Relaxed crystal structures

Mn2O(PO4) (C2/c), relaxed in HSE06:
{"group": "C2/c", "cell": {"a": 8.07, "b": 7.519, "c": 7.037, "beta": 120.52}, "sites": [["Mn", "4a", 0, 0, 0], ["Mn", "4c", 0.25, 0.25, 0], ["P", "4e", 0, 0.3683, 0.25], ["O", "4e", 0, 0.9036, 0.25], ["O", "8f", 0.3215, 0.9831, 0.1237], ["O", "8f", 0.0374, 0.2445, 0.0991]]}

Mn2SiO5 (C2/c), relaxed in r2SCAN:
{"group": "C2/c", "cell": {"a": 7.876, "b": 7.331, "c": 6.976, "beta": 117.34}, "sites": [["Mn", "4a", 0, 0, 0], ["Mn", "4c", 0.25, 0.25, 0], ["Si", "4e", 0, 0.3877, 0.25], ["O", "4e", 0, 0.9002, 0.25], ["O", "8f", 0.3131, 0.0115, 0.1118], ["O", "8f", 0.0603, 0.2506, 0.1062]]}

MnPtO4 (Fdd2), relaxed in r2SCAN:
{"group": "Fdd2", "cell": {"a": 8.711, "b": 9.132, "c": 6.007}, "sites": [["Mn", "8a", 0, 0, 0], ["Pt", "8a", 0, 0, 0.503], ["O", "16b", 0.1401, 0.1626, 0.0147], ["O", "16b", 0.1381, 0.1708, 0.4914]]}

Mn2O(SO4) (I41/amd), relaxed in r2SCAN:
{"group": "I4_1/amd", "origin": 2, "cell": {"a": 5.71, "c": 11.958}, "sites": [["Mn", "8d", 0, 0, 0.5], ["S", "4a", 0, 0.75, 0.125], ["O", "4b", 0, 0.25, 0.375], ["O", "16h", 0, 0.5362, 0.1949]]}

MnSnO4 (I41md), relaxed in r2SCAN:
{"group": "I4_1md", "cell": {"a": 6.475, "c": 6.102}, "sites": [["Mn", "4a", 0, 0, 0], ["Sn", "4a", 0, 0, 0.4967], ["O", "8b", 0, 0.3029, 0.0119], ["O", "8b", 0, 0.3102, 0.4797]]}

Mn2SbO6 (P42/mnm), relaxed in r2SCAN+U:
{"group": "P4_2/mnm", "cell": {"a": 4.576, "c": 9.014}, "sites": [["Mn", "4e", 0, 0, 0.3335], ["Sb", "2a", 0, 0, 0], ["O", "4f", 0.3098, 0.3098, 0], ["O", "8j", 0.3055, 0.3055, 0.33]]}

ZnMnO2 (P41212), relaxed in r2SCAN+U:
{"group": "P4_12_12", "cell": {"a": 5.6, "c": 6.693}, "sites": [["Mn", "4a", 0.1817, 0.1817, 0], ["Zn", "4a", 0.8159, 0.8159, 0], ["O", "8b", 0.3096, 0.3253, 0.7427]]}
